Relaxed structures from a DFT study of interstitial H near the interface of amorphous Al2O3 on amorphous InGa3Zn2O8

They can include metastable forms and reference structures, such as a clean host or a free molecule. Learned potentials proposed many of the starting structures, and made any amorphous part.

A periodic cell (Al52Ga30HIn10O158Zn20, charge -1), relaxed in r2SCAN:
271
Lattice="11 0 0 0 11 0 0 0 25.3497" pbc="T T T"
Ga 8.368 3.919 0.245
O 7.877 9.373 0.235
O 0.289 9.913 0.301
In 2.517 3.912 0.437
Zn 7.588 0.335 0.723
Zn 3.608 0.671 0.698
O 5.624 7.193 0.749
Ga 9.593 9.091 0.943
Ga 5.542 5.239 0.982
Ga 3.437 7.354 1.028
O 5.79 3.19 1.226
O 3.684 5.479 1.157
O 8.94 5.486 1.151
In 10.975 6.2 1.24
O 1.514 7.734 1.201
O 8.987 2.832 1.616
O 2.991 2.296 1.673
Zn 10.932 2.879 1.715
O 3.3 10.097 1.744
O 0.354 0.996 1.786
Zn 1.447 9.717 1.926
O 8.989 10.559 2.14
O 6.266 0.34 2.157
O 0.782 4.492 2.318
O 9.868 7.793 2.337
Ga 6.024 2.075 2.634
O 5.991 5.507 2.824
Zn 8.297 6.381 2.792
O 3.93 7.825 2.802
O 7.259 7.986 3.136
Ga 10.28 0.379 3.191
Zn 8.698 3.608 3.324
Ga 5.615 7.284 3.365
Ga 2.808 2.016 3.456
Ga 3.847 9.855 3.481
In 7.279 10.014 3.462
O 0.382 9.838 3.615
O 4.638 2.506 3.883
Zn 4.787 4.535 3.932
O 0.996 6.759 3.887
O 7.273 2.392 3.951
Ga 10.726 8.079 3.965
O 2.838 0.346 4.116
Ga 1.28 4.848 4.066
O 9.971 1.869 4.29
O 8.687 5.201 4.314
Zn 2.835 7.168 4.415
O 5.428 9.808 4.405
O 1.737 2.975 4.546
O 3.12 5.218 4.68
O 8.666 10.666 4.916
O 3.004 8.952 5.095
O 5.13 7.253 5.185
Zn 1.624 10.35 5.168
Ga 8.266 1.488 5.27
Ga 5.446 2.378 5.613
O 5.876 4.201 5.638
O 10.004 7.977 5.619
Zn 10.689 2.931 5.838
O 0.5 4.729 5.789
Ga 4.726 8.932 6.046
O 6.63 1.107 6.183
In 7.773 4.967 6.229
Zn 4.772 5.848 6.387
O 8.75 2.844 6.526
In 2.417 3.88 6.527
Zn 10.729 6.324 6.603
In 8.976 9.469 6.65
O 3.978 2.419 6.741
O 0.525 10.319 6.68
O 6.927 9.052 7.057
O 4.551 10.496 7.095
O 0.946 2.521 7.388
O 9.155 5.763 7.474
O 1.289 7.095 7.479
O 6.277 5.986 7.611
Ga 6.365 10.776 7.613
O 3.593 5.132 7.726
Zn 1.43 0.621 7.789
Ga 0.799 8.79 7.768
O 4.192 8.09 7.868
O 8.496 0.125 8.061
Ga 4.356 1.898 8.462
In 7.988 2.262 8.505
O 10.036 8.927 8.467
Zn 2.864 6.756 8.681
O 6.067 1.281 8.761
In 6.16 7.776 8.768
Ga 3.833 9.811 8.784
Ga 5.411 4.816 8.936
O 1.963 9.506 8.949
O 3.06 0.725 8.951
O 7.1 4.041 9.1
Ga 0.311 2.797 9.15
Zn 8.754 5.194 9.269
O 0.09 0.909 9.388
O 9.607 3.306 9.502
O 5.68 9.799 9.49
O 4.427 3.319 9.628
Ga 9.519 10.903 9.686
O 1.599 3.95 9.8
O 4.902 6.297 9.949
O 7.793 7.186 9.926
Ga 9.478 7.907 9.912
O 10.195 6.291 10.28
Zn 1.759 10.951 10.404
O 8.242 1.071 10.52
Zn 6.35 0.32 10.579
O 2.296 6.929 10.683
Ga 3.046 3.328 10.835
O 9.591 9.479 10.958
In 0.812 5.433 11.18
O 3.277 9.748 11.156
O 2.514 1.743 11.56
H 0.706 10.804 11.598
In 9.154 2.64 11.659
Zn 7.697 6.301 11.741
Ga 4.279 6.431 11.698
Ga 2.251 8.421 11.883
O 5.372 1.078 12.042
O 10.954 3.62 11.975
O 3.493 4.693 12.023
O 8.152 4.482 12.134
Zn 3.725 0.184 12.405
O 5.963 6.975 12.37
Ga 1.08 1.27 12.746
Ga 9.82 9.088 12.788
O 10.225 1.165 12.89
O 0.621 8.299 12.898
O 3.432 7.516 13.035
O 8.453 7.824 12.951
O 0.796 5.581 13.302
Ga 6.167 1.904 13.428
Ga 6.691 8.258 13.514
O 2.138 10.928 13.537
O 7.997 2.159 13.645
O 5.962 3.71 13.709
Al 0.167 3.988 13.735
Zn 4.09 4.172 13.738
Al 7.832 4.091 13.83
O 6.556 10.048 13.788
O 1.298 2.643 13.986
Al 0.782 7.045 14.207
O 9.737 10.026 14.374
Ga 9.435 0.977 14.594
O 9.571 4.036 14.562
O 7.514 5.601 14.796
Al 3.758 7.505 14.846
O 4.212 5.716 15.031
O 5.522 1.372 15.136
O 5.809 7.614 15.108
O 10.374 7.278 15.217
O 3.45 9.272 15.186
Al 2.112 10.443 15.197
O 2.102 6.831 15.318
Al 6.479 10.854 15.322
O 3.302 3.43 15.477
Al 5.893 5.795 15.631
Al 8.833 6.484 15.676
Al 1.499 2.487 15.772
Al 10.014 8.984 15.823
O 8.089 0.375 15.906
O 10.566 1.899 15.932
O 0.855 4.261 15.869
Al 2.535 5.13 15.855
O 0.715 9.653 16.047
O 2.341 0.951 16.062
O 8.358 8.209 16.092
Al 4.815 2.723 16.159
Al 9.912 3.6 16.358
O 5.858 4.141 16.501
O 5.807 9.803 16.548
Al 6.681 8.217 16.733
Al 4.149 9.33 16.824
O 8.183 2.894 16.942
O 9.084 5.208 16.915
O 4.16 7.618 17.084
O 6.771 6.38 17.183
Al 7.404 4.443 17.349
Al 8.071 1.232 17.467
O 2.664 5.285 17.607
O 4.398 1.969 17.664
O 2.963 10.2 17.667
O 1.643 2.574 17.777
Al 1.197 9.62 17.796
Al 2.772 1.04 17.917
O 10.426 3.495 18.203
Al 2.955 6.951 18.165
O 1.513 7.954 18.247
O 10.328 9.127 18.206
O 6.641 0.642 18.333
Al 1.293 4.332 18.355
O 9.458 0.831 18.495
Al 0.026 1.818 18.516
O 6.973 8.553 18.468
O 1 0.228 18.592
O 0.238 5.744 18.619
Al 7.362 6.845 18.931
Al 9.578 5.069 18.962
Al 10.86 7.456 18.982
O 7.623 4.786 19.081
O 9.104 6.87 19.107
Al 5.237 1.579 19.208
Al 6.49 10.082 19.374
Al 9.562 10.27 19.373
O 3.501 0.955 19.674
O 4.835 9.364 19.653
O 3.558 6.797 19.8
O 6.065 2.926 20.14
O 1.989 4.25 20.088
O 6.068 6.453 20.09
O 0.569 1.918 20.247
O 8.059 10.097 20.245
Al 1.088 0.174 20.485
Al 6.254 4.713 20.525
O 5.811 0.476 20.626
Al 5.009 7.838 20.645
O 2.208 9.762 20.608
O 9.887 4.711 20.693
O 0.292 7.512 20.706
Al 3.891 10.493 20.68
Al 3.039 5.498 20.846
O 10.537 10.361 20.807
Al 1.403 3.035 21.259
O 4.475 4.613 21.405
Al 6.664 1.827 21.49
Al 0.143 5.839 21.554
Al 1.832 8.166 21.551
O 6.349 8.582 21.634
O 3.694 8.207 21.899
Al 7.705 9.577 21.905
O 8.346 2.353 21.983
O 7.283 4.891 22.042
O 1.901 6.254 21.956
Al 8.967 4.218 22.156
O 1.113 0.432 22.287
O 2.788 2.459 22.268
O 0.507 3.979 22.414
O 4.018 10.939 22.495
Al 10.729 10.202 22.612
Al 4.229 3.406 22.678
O 9.197 9.069 22.735
O 9.877 6.044 22.787
O 7.199 0.108 22.864
O 5.72 2.471 22.857
Al 2.586 0.835 23.063
O 0.924 8.855 23.056
Al 8.534 1.371 23.476
Al 6.66 5.772 23.46
O 5.087 6.396 23.453
Al 4.302 7.919 23.501
Al 5.473 10.812 23.544
Al 9.332 7.485 23.563
O 10.038 0.492 23.896
O 9.325 3.772 23.955
Al 0.091 3.974 24.087
O 7.663 7.117 24.058
O 5.47 9.152 24.167
O 4.112 3.504 24.438
O 2.162 0.563 24.717
O 2.974 8.033 24.657
Al 5.765 2.61 24.787
O 6.695 4.582 24.843
Al 1.146 8.411 24.8
O 5.167 0.883 24.907
O 7.588 1.922 24.88
O 0.973 5.181 25
O 10.353 7.721 24.999
O 0.565 2.609 25.107
Al 6.662 8.199 25.089
Al 0.455 0.766 25.26

A periodic cell (Al52Ga30HIn10O158Zn20, charge -1), relaxed in r2SCAN:
271
Lattice="11 0 0 0 11 0 0 0 25.3497" pbc="T T T"
Ga 8.361 3.896 0.248
O 7.866 9.367 0.231
O 0.272 9.899 0.286
In 2.502 3.887 0.449
Zn 7.579 0.326 0.727
Zn 3.601 0.663 0.683
O 5.63 7.18 0.775
Ga 9.58 9.072 0.936
Ga 5.532 5.214 0.968
Ga 3.408 7.327 1.002
O 3.675 5.46 1.148
O 5.783 3.165 1.22
O 8.952 5.447 1.174
O 1.497 7.721 1.196
In 10.98 6.177 1.264
O 8.961 2.798 1.626
O 2.987 2.271 1.679
Zn 10.905 2.848 1.709
O 3.278 10.073 1.699
O 0.344 0.968 1.782
Zn 1.421 9.718 1.911
O 8.98 10.541 2.142
O 6.269 0.325 2.173
O 0.796 4.433 2.317
O 9.858 7.78 2.329
Ga 6.024 2.063 2.634
O 5.997 5.468 2.803
Zn 8.3 6.354 2.802
O 3.91 7.792 2.766
O 7.266 7.962 3.113
Ga 10.267 0.364 3.194
Zn 8.694 3.595 3.328
Ga 5.615 7.261 3.282
Ga 3.83 9.821 3.424
Ga 2.818 1.986 3.461
In 7.285 9.983 3.469
O 0.367 9.817 3.61
O 0.936 6.687 3.845
O 4.638 2.497 3.884
Zn 4.788 4.539 3.94
O 7.259 2.388 3.969
Ga 10.707 8.053 3.96
O 2.843 0.305 4.099
Ga 1.26 4.777 4.076
O 9.975 1.859 4.299
O 8.697 5.18 4.33
Zn 2.785 7.099 4.318
O 5.407 9.725 4.348
O 1.749 2.917 4.58
O 3.098 5.179 4.67
O 8.674 10.652 4.92
O 2.942 8.881 5.005
O 5.147 7.178 5.117
Zn 1.61 10.319 5.144
Ga 8.273 1.47 5.264
Ga 5.468 2.38 5.599
O 5.878 4.201 5.644
O 10.01 7.972 5.622
O 0.507 4.678 5.811
Zn 10.645 2.92 5.901
Ga 4.632 8.818 5.929
O 6.624 1.069 6.159
In 7.777 4.934 6.244
Zn 4.766 5.856 6.403
O 8.722 2.814 6.541
In 2.432 3.825 6.529
Zn 10.721 6.306 6.588
In 9.083 9.533 6.702
O 0.547 10.271 6.693
O 4.027 2.397 6.765
O 4.486 10.421 6.915
O 7.05 9.12 7.155
O 0.925 2.469 7.445
O 1.342 7.024 7.41
O 9.192 5.669 7.488
Ga 6.24 10.742 7.503
O 6.291 5.984 7.623
O 3.623 5.066 7.74
O 4.182 7.987 7.712
Zn 1.438 0.592 7.764
Ga 0.831 8.702 7.757
O 8.852 0.205 8.109
O 10.088 8.73 8.415
Ga 4.434 1.877 8.489
In 8.001 2.178 8.551
Ga 3.785 9.738 8.565
Zn 2.853 6.677 8.69
In 6.166 7.786 8.748
O 3.104 0.697 8.846
O 6.11 1.143 8.759
Ga 5.423 4.807 8.927
O 1.989 9.465 8.92
O 7.107 3.993 9.066
Ga 0.362 2.761 9.222
Zn 8.74 5.148 9.276
O 5.459 9.713 9.405
O 9.644 3.236 9.548
O 0.272 0.886 9.69
O 4.477 3.287 9.656
O 1.614 3.97 9.83
Ga 9.602 10.969 9.814
O 4.859 6.29 9.948
O 7.786 7.25 9.935
Ga 9.496 7.9 9.932
Zn 1.932 0.036 10.354
O 10.054 6.227 10.412
O 8.238 1.035 10.576
O 2.088 6.927 10.587
Zn 6.362 10.968 10.741
Ga 3.083 3.36 10.837
O 9.901 9.487 10.937
In 0.746 5.404 11.203
O 3.036 9.815 11.306
O 2.451 1.751 11.496
H 6.864 9.501 11.491
In 9.174 2.612 11.69
Zn 7.9 6.312 11.786
Ga 4.504 6.364 11.766
Ga 2.236 8.291 11.849
O 3.575 4.681 12.043
O 5.313 1.024 12.059
O 0.016 3.548 12.077
O 8.203 4.452 12.151
O 6.131 6.962 12.401
Zn 3.674 0.187 12.531
O 10.309 1.053 12.795
Ga 1.077 1.557 12.776
Ga 9.953 9.159 12.805
O 3.537 7.488 12.93
O 8.579 7.92 12.872
O 0.696 8.36 12.982
Ga 6.816 8.636 12.977
O 0.697 5.669 13.303
Ga 6.211 1.787 13.437
O 1.974 0.063 13.498
O 8.058 2.093 13.646
O 6.011 3.623 13.665
Zn 4.147 4.108 13.769
Al 7.829 4.078 13.841
Al 0.181 4.085 13.854
O 6.581 10.193 13.886
O 1.398 2.798 14.036
Al 0.763 7.098 14.273
O 9.733 10.056 14.403
Ga 9.46 0.964 14.583
O 9.555 4.028 14.582
O 7.519 5.605 14.787
Al 3.842 7.535 14.759
O 4.223 5.704 14.968
O 5.729 7.649 15.127
O 3.402 9.317 15.102
Al 2.043 10.489 15.142
O 5.558 1.413 15.193
O 2.159 6.865 15.265
O 10.36 7.315 15.285
Al 6.505 10.907 15.441
O 3.322 3.453 15.533
Al 5.896 5.864 15.588
Al 8.787 6.535 15.702
Al 1.538 2.539 15.815
Al 2.581 5.179 15.846
O 10.585 1.932 15.885
O 0.861 4.329 15.85
Al 9.97 9.026 15.891
O 8.136 0.385 15.975
O 2.341 0.97 16.048
O 0.697 9.687 16.042
O 8.319 8.253 16.099
Al 4.838 2.754 16.195
Al 9.88 3.608 16.369
O 5.855 4.186 16.483
O 5.754 9.848 16.588
Al 6.614 8.241 16.679
Al 4.098 9.35 16.751
O 8.173 2.926 16.948
O 9.083 5.232 16.918
O 4.126 7.665 17.111
O 6.789 6.398 17.162
Al 7.39 4.492 17.333
Al 8.081 1.275 17.503
O 2.652 5.326 17.604
O 4.392 1.994 17.687
O 2.954 10.216 17.659
O 1.644 2.6 17.771
Al 1.194 9.649 17.778
Al 2.776 1.047 17.914
O 10.428 3.51 18.193
Al 2.935 6.992 18.177
O 1.481 7.984 18.245
O 10.292 9.159 18.161
O 6.639 0.676 18.337
Al 1.288 4.367 18.352
O 6.941 8.575 18.434
O 9.46 0.871 18.529
Al 0.031 1.841 18.537
O 0.996 0.249 18.589
O 0.224 5.765 18.624
Al 7.345 6.885 18.905
Al 9.558 5.093 18.953
Al 10.839 7.479 18.971
O 7.614 4.803 19.073
O 9.088 6.899 19.101
Al 5.227 1.599 19.224
Al 6.474 10.095 19.338
Al 9.543 10.285 19.367
O 3.489 0.964 19.68
O 4.839 9.379 19.686
O 3.535 6.818 19.81
O 6.055 2.951 20.143
O 1.981 4.263 20.085
O 6.057 6.471 20.071
O 8.037 10.086 20.232
O 0.573 1.927 20.256
Al 1.083 0.178 20.483
Al 6.258 4.737 20.513
O 5.808 0.502 20.629
O 2.203 9.767 20.608
O 9.876 4.719 20.68
O 0.278 7.531 20.696
Al 5.001 7.848 20.651
Al 3.883 10.506 20.684
Al 3.028 5.511 20.848
O 10.527 10.363 20.794
Al 1.399 3.051 21.262
O 4.464 4.632 21.414
Al 6.655 1.853 21.488
Al 0.124 5.856 21.535
Al 1.824 8.169 21.546
O 6.338 8.558 21.674
O 3.682 8.199 21.907
Al 7.69 9.568 21.897
O 8.338 2.354 21.988
O 7.278 4.9 22.038
O 1.876 6.258 21.951
Al 8.969 4.233 22.159
O 1.104 0.428 22.285
O 2.78 2.468 22.27
O 0.483 3.977 22.414
O 4.011 10.94 22.497
Al 10.718 10.194 22.602
Al 4.22 3.418 22.683
O 9.186 9.063 22.723
O 9.858 6.047 22.77
O 7.191 0.092 22.869
O 5.712 2.482 22.86
Al 2.577 0.838 23.059
O 0.91 8.85 23.05
Al 8.518 1.35 23.468
Al 6.655 5.766 23.464
O 5.078 6.383 23.49
Al 4.293 7.908 23.503
Al 5.467 10.794 23.543
Al 9.317 7.482 23.559
O 10.027 0.481 23.886
O 9.315 3.789 23.962
Al 0.082 3.97 24.091
O 7.656 7.107 24.069
O 5.448 9.141 24.187
O 4.1 3.491 24.446
O 2.951 8.01 24.644
O 2.149 0.564 24.711
Al 5.758 2.596 24.783
O 6.691 4.57 24.844
Al 1.123 8.392 24.791
O 5.167 0.869 24.904
O 7.585 1.912 24.876
O 0.968 5.168 25.011
O 10.339 7.702 24.995
O 0.543 2.596 25.106
Al 6.65 8.188 25.096
Al 0.439 0.752 25.248

A periodic cell (Al52Ga30HIn10O158Zn20, charge -1), relaxed in r2SCAN:
271
Lattice="11 0 0 0 11 0 0 0 25.3497" pbc="T T T"
Ga 8.362 3.908 0.216
O 7.875 9.377 0.209
O 0.295 9.903 0.271
In 2.5 3.897 0.446
Zn 7.591 0.34 0.708
Zn 3.606 0.676 0.69
O 5.594 7.184 0.703
Ga 9.593 9.087 0.92
Ga 5.529 5.222 0.952
Ga 3.442 7.343 1.001
O 8.958 5.472 1.114
O 5.777 3.187 1.198
O 3.675 5.468 1.151
O 1.519 7.725 1.189
In 10.995 6.185 1.259
O 8.967 2.826 1.599
O 2.999 2.288 1.683
Zn 10.911 2.86 1.71
O 3.3 10.09 1.717
O 0.369 0.981 1.752
Zn 1.446 9.696 1.905
O 6.272 0.345 2.147
O 8.997 10.556 2.112
O 0.808 4.45 2.312
O 9.871 7.798 2.324
Ga 6.017 2.081 2.61
Zn 8.302 6.416 2.717
O 6.011 5.496 2.778
O 3.939 7.819 2.777
O 7.245 8.01 3.029
Ga 10.304 0.362 3.152
Zn 8.677 3.67 3.275
Ga 5.629 7.271 3.313
Ga 3.858 9.861 3.445
In 7.294 10.016 3.446
Ga 2.82 2.005 3.466
O 0.385 9.816 3.607
O 0.968 6.723 3.836
O 7.264 2.429 3.932
O 4.647 2.518 3.876
Zn 4.783 4.563 3.903
Ga 10.709 8.054 3.97
O 2.845 0.328 4.117
Ga 1.291 4.821 4.069
O 10.021 1.871 4.225
O 8.729 5.27 4.252
Zn 2.806 7.146 4.326
O 5.433 9.811 4.389
O 1.757 2.952 4.585
O 3.125 5.226 4.666
O 8.668 10.689 4.911
O 5.227 7.234 5.149
O 2.99 8.913 5.051
Zn 1.61 10.317 5.145
Ga 8.338 1.535 5.181
Ga 5.506 2.454 5.579
O 5.913 4.269 5.596
O 10.065 7.987 5.665
Zn 10.764 2.909 5.802
O 0.549 4.727 5.813
Ga 4.688 8.871 5.963
O 6.731 1.226 6.235
In 7.832 5.054 6.158
O 8.81 2.934 6.403
Zn 4.828 5.87 6.395
In 2.454 3.87 6.557
Zn 10.773 6.312 6.639
In 9.137 9.578 6.679
O 0.583 10.293 6.736
O 4.064 2.422 6.755
O 4.623 10.458 7.011
O 7.122 9.139 7.223
O 0.939 2.475 7.436
O 9.204 5.719 7.506
Ga 6.402 10.814 7.467
O 6.349 5.986 7.635
O 1.313 7.052 7.577
Zn 1.558 0.641 7.718
O 3.677 5.099 7.749
O 4.253 8.031 7.736
Ga 0.872 8.764 7.831
O 8.75 0.287 8.136
In 8.001 2.309 8.293
Ga 4.466 1.888 8.467
O 10.117 8.984 8.592
Ga 3.885 9.749 8.639
Zn 2.937 6.728 8.7
O 6.155 1.148 8.812
In 6.221 7.783 8.773
O 3.159 0.695 8.889
Ga 5.436 4.812 8.93
O 2.086 9.431 8.992
Ga 0.337 2.707 9.214
O 7.117 3.992 9.161
Zn 8.745 5.164 9.276
O 9.58 3.101 9.563
O 5.471 9.625 9.65
O 0.263 0.822 9.697
O 4.491 3.274 9.673
Ga 9.69 10.76 9.678
O 1.606 3.923 9.814
O 4.885 6.297 9.939
O 7.845 7.224 9.978
Ga 9.564 7.863 9.997
O 10.198 6.194 10.315
Zn 1.929 0.005 10.36
Zn 6.134 0.164 10.612
O 2.311 6.92 10.741
Ga 3.073 3.313 10.824
O 8.209 0.635 10.885
O 9.845 9.411 11.083
In 0.86 5.406 11.194
O 3.014 9.838 11.41
O 2.422 1.739 11.548
In 9.125 2.644 11.648
H 8.397 0.198 11.733
Ga 4.3 6.421 11.705
Zn 7.731 6.302 11.755
O 0 3.527 12.011
O 3.476 4.673 12.041
Ga 2.213 8.343 11.991
O 5.266 1.059 12.093
O 8.211 4.49 12.182
O 5.988 6.951 12.378
Zn 3.614 0.233 12.594
O 10.232 1.104 12.849
Ga 1.024 1.57 12.8
Ga 9.856 9.029 12.924
O 8.465 7.797 13.018
O 3.473 7.482 13.071
O 0.646 8.315 13.071
O 0.663 5.635 13.327
Ga 6.151 1.908 13.419
O 1.893 0.081 13.542
Ga 6.693 8.242 13.53
O 7.999 2.135 13.626
O 5.97 3.715 13.701
Al 0.073 4.053 13.728
Zn 4.092 4.184 13.763
O 6.595 10.05 13.765
Al 7.82 4.093 13.86
O 1.283 2.83 14.094
Al 0.732 7.04 14.331
O 9.722 10.015 14.479
Ga 9.453 0.943 14.619
O 9.55 4.028 14.619
O 7.503 5.606 14.818
Al 3.751 7.513 14.881
O 5.515 1.372 15.13
O 4.211 5.71 15.06
O 5.781 7.62 15.109
O 3.381 9.329 15.122
Al 2.007 10.488 15.167
O 2.103 6.802 15.349
Al 6.49 10.858 15.304
O 10.351 7.283 15.364
O 3.304 3.434 15.517
Al 5.887 5.791 15.644
Al 8.784 6.504 15.744
O 8.075 0.387 15.919
O 10.56 1.902 15.928
Al 1.482 2.515 15.86
Al 2.574 5.128 15.912
Al 9.98 8.998 15.995
O 2.327 0.963 16.068
O 0.874 4.285 16.121
O 8.295 8.222 16.121
O 0.706 9.664 16.078
Al 4.81 2.708 16.178
Al 9.876 3.581 16.413
O 5.85 4.128 16.504
O 5.775 9.821 16.513
Al 6.619 8.227 16.748
Al 4.107 9.397 16.754
O 9.039 5.192 16.947
O 8.156 2.88 16.963
O 4.108 7.679 17.024
O 6.728 6.383 17.195
Al 7.374 4.424 17.379
Al 8.042 1.221 17.49
O 4.386 1.957 17.678
O 2.714 5.315 17.653
O 2.959 10.216 17.686
O 1.627 2.544 17.823
Al 1.212 9.634 17.804
Al 2.763 1.042 17.943
O 10.263 9.122 18.12
O 10.384 3.473 18.234
Al 2.952 6.995 18.166
O 6.615 0.623 18.339
Al 1.255 4.356 18.258
O 1.486 7.968 18.254
O 9.44 0.824 18.5
O 6.923 8.555 18.475
O 0.967 0.214 18.614
Al 0.005 1.815 18.567
O 0.196 5.752 18.573
Al 7.331 6.852 18.943
Al 9.55 5.071 18.968
Al 10.835 7.445 18.968
O 7.595 4.789 19.098
O 9.074 6.88 19.105
Al 5.221 1.566 19.225
Al 6.464 10.076 19.404
Al 9.545 10.258 19.361
O 3.485 0.949 19.692
O 4.809 9.365 19.66
O 3.548 6.828 19.798
O 1.943 4.269 20.048
O 6.053 2.919 20.133
O 6.043 6.452 20.099
O 8.051 10.088 20.239
O 0.544 1.901 20.283
Al 1.068 0.158 20.5
Al 6.226 4.709 20.528
O 5.808 0.472 20.633
O 2.183 9.746 20.593
O 9.874 4.713 20.687
O 0.274 7.499 20.687
Al 4.992 7.843 20.652
Al 3.859 10.473 20.69
Al 3.016 5.497 20.803
O 10.524 10.329 20.794
Al 1.392 3.058 21.235
O 4.445 4.602 21.372
Al 6.656 1.827 21.489
Al 1.819 8.154 21.542
Al 0.138 5.83 21.552
O 6.343 8.595 21.616
O 1.899 6.259 21.933
O 3.681 8.232 21.896
Al 7.7 9.579 21.906
O 8.336 2.353 21.966
O 7.268 4.888 22.032
Al 8.952 4.22 22.146
O 2.767 2.461 22.247
O 1.104 0.396 22.294
O 0.512 4.002 22.403
O 4.004 10.943 22.488
Al 10.715 10.179 22.612
Al 4.205 3.411 22.666
O 9.186 9.059 22.732
O 5.701 2.479 22.842
O 9.864 6.038 22.78
O 7.193 0.112 22.855
O 0.905 8.826 23.041
Al 2.574 0.842 23.054
Al 6.648 5.775 23.445
O 5.073 6.391 23.4
Al 8.535 1.379 23.464
Al 4.293 7.916 23.491
Al 5.463 10.811 23.532
Al 9.322 7.475 23.564
O 10.028 0.485 23.881
O 9.323 3.756 23.93
O 7.648 7.117 24.047
Al 0.088 3.98 24.077
O 5.462 9.15 24.15
O 4.092 3.503 24.425
O 2.963 8.021 24.637
O 2.165 0.577 24.708
Al 5.751 2.608 24.766
O 6.687 4.582 24.819
Al 1.136 8.391 24.786
O 5.162 0.881 24.892
O 7.579 1.929 24.86
O 0.97 5.182 24.996
O 10.346 7.709 24.994
O 0.555 2.608 25.09
Al 6.654 8.206 25.079
Al 0.456 0.761 25.24
